Relaxed structures from a DFT study of gaseous Ga(allyl); name: (allyl)gallium

They can include metastable forms and fragments. An ion may have rearranged or come apart. Learned potentials proposed many of the starting structures.

The neutral form of Ga(allyl) (3 C, 1 Ga and 5 H atoms, singlet), relaxed in ωB97X-D3(BJ):
9
pbc="F F F"
Ga -0.568 -1.347 -1.246
C -0.862 0.916 -0.19
C -0.077 0.1 0.589
C 1.027 -0.66 0.096
H -1.777 1.347 0.194
H -0.476 1.344 -1.113
H -0.493 -0.211 1.547
H 1.569 -1.296 0.786
H 1.657 -0.193 -0.663

The cation of Ga(allyl) (3 C, 1 Ga and 5 H atoms, charge +1, doublet), relaxed in ωB97X-D3(BJ):
9
pbc="F F F"
Ga -0.915 -1.563 -1.358
C 0.973 0.363 -0.699
C -0.155 0.6 0.075
C -0.592 -0.27 1.066
H 1.279 1.049 -1.479
H 1.643 -0.464 -0.471
H -0.759 1.476 -0.146
H 0.015 -1.121 1.369
H -1.488 -0.069 1.642

The anion of Ga(allyl) (3 C, 1 Ga and 5 H atoms, charge -1, doublet), relaxed in ωB97X-D3(BJ):
9
pbc="F F F"
Ga -0.477 -1.57 -1.457
C -0.803 1.067 -0.021
C -0.132 0.038 0.558
C 0.984 -0.674 -0.018
H -1.719 1.456 0.41
H -0.42 1.554 -0.913
H -0.589 -0.415 1.439
H 1.498 -1.372 0.64
H 1.658 -0.085 -0.638
